Relaxed structures: P-6m2 WN(10-10) on I4/mmm Ba2ZrO4(001)

2 cells of WN(10-10) on 1 of Ba2ZrO4(001), with [1-213] along [010]; the film is strained by +3.9% and +2.4% in the plane and −2.1% along its normal. The learned potential PET-MAD placed the film on the substrate, for up to three pairs of terminations. DFT then relaxed up to 6 Å on each side of the interface, with the rest of the substrate held and the rest of the film rigid, and the same atoms of each slab alone.

The interface (6 Ba, 10 N, 12 O, 10 W and 3 Zr atoms), relaxed in r2SCAN+rVV10:
41
Lattice="4.1816 0 0 0 4.1816 0 0 0 43.2" pbc="T T F"
O 4.17 0.004 6.541
Ba 2.094 2.093 6.659
Zr 4.179 0.002 8.605
O 4.175 2.093 8.611
O 2.086 4.179 8.609
Ba 2.088 2.091 10.614
O 4.176 0.008 10.755
O 2.091 2.091 13.218
Ba 0 0 13.355
O 2.091 0 15.337
O 0 2.091 15.337
Zr 2.091 2.091 15.337
Ba 0 0 17.32
O 2.091 2.091 17.456
O 0.003 0.003 19.963
Ba 2.093 2.093 20.093
Zr 0.004 0.003 22.056
O 2.096 0.004 22.07
O 0.004 2.094 22.054
Ba 2.092 2.098 24.048
O 4.18 0.005 24.212
W 4.169 0.01 26.236
N 2.086 0.002 26.259
N 0 2.097 26.259
W 2.1 2.08 27.245
N 3.102 1.083 28.794
N 1.115 3.071 28.804
W 1.091 1.061 29.538
W 3.126 3.096 29.537
N 0.01 2.081 31.139
N 2.101 4.172 31.139
W 2.104 2.084 31.931
W 0.013 4.175 31.931
N 3.152 1.039 33.533
N 1.061 3.129 33.533
W 1.067 1.037 34.377
W 3.158 3.127 34.377
N 0.019 2.081 36.004
N 2.11 4.172 36.004
W 2.107 2.084 36.643
W 0.017 4.174 36.643

The strained slab of P-6m2 WN(10-10) alone (10 N and 10 W atoms), relaxed in r2SCAN+rVV10:
20
Lattice="4.1816 0 0 0 4.1816 0 0 0 24" pbc="T T F"
N 2.106 0.003 6.902
N 0.015 2.093 6.902
W 2.102 2.089 7.564
W 0.011 4.18 7.564
N 3.151 1.047 9.213
N 1.059 3.139 9.213
W 1.06 1.05 9.939
W 3.149 3.139 9.939
N 2.099 0.002 11.584
N 0.009 2.093 11.584
W 0.012 0.005 12.376
W 2.103 2.096 12.376
N 3.15 1.051 13.978
N 1.059 3.142 13.978
W 1.065 1.049 14.822
W 3.156 3.14 14.822
N 2.108 0.002 16.449
N 0.017 2.093 16.449
W 0.015 0.005 17.088
W 2.106 2.096 17.088
